Relaxed structures: Cu3Sn with Al on 3 of 10 Sn sites

The cell and atoms relaxed within their starting symmetry. The learned potential PET-MAD chose the sites of any additives.

The crystal (Al3Cu30Sn7), relaxed in r2SCAN:
{"group": "Amm2", "cell": {"a": 4.25, "b": 5.383, "c": 47.028}, "sites": [["Al", "2a", 0, 0, 0.3637], ["Al", "2b", 0.5, 0, 0.7366], ["Al", "2b", 0.5, 0, 0.8328], ["Cu", "2a", 0, 0, 0.5705], ["Cu", "2a", 0, 0, 0.6736], ["Cu", "2a", 0, 0, 0.7694], ["Cu", "2a", 0, 0, 0.8648], ["Cu", "2a", 0, 0, 0.9665], ["Cu", "2b", 0.5, 0, 0.0289], ["Cu", "2b", 0.5, 0, 0.1324], ["Cu", "2b", 0.5, 0, 0.2343], ["Cu", "2b", 0.5, 0, 0.3317], ["Cu", "2b", 0.5, 0, 0.4256], ["Cu", "4d", 0, 0.2387, 0.0137], ["Cu", "4d", 0, 0.239, 0.7204], ["Cu", "4d", 0, 0.2423, 0.4105], ["Cu", "4d", 0, 0.2425, 0.8181], ["Cu", "4d", 0, 0.2461, 0.1172], ["Cu", "4e", 0.5, 0.2364, 0.7856], ["Cu", "4e", 0.5, 0.2383, 0.982], ["Cu", "4e", 0.5, 0.2425, 0.6892], ["Cu", "4e", 0.5, 0.2455, 0.3786], ["Cu", "4e", 0.5, 0.2459, 0.5857], ["Sn", "2a", 0, 0, 0.0659], ["Sn", "2a", 0, 0, 0.1696], ["Sn", "2a", 0, 0, 0.2692], ["Sn", "2a", 0, 0, 0.4627], ["Sn", "2b", 0.5, 0, 0.5337], ["Sn", "2b", 0.5, 0, 0.6371], ["Sn", "2b", 0.5, 0, 0.9292]]}
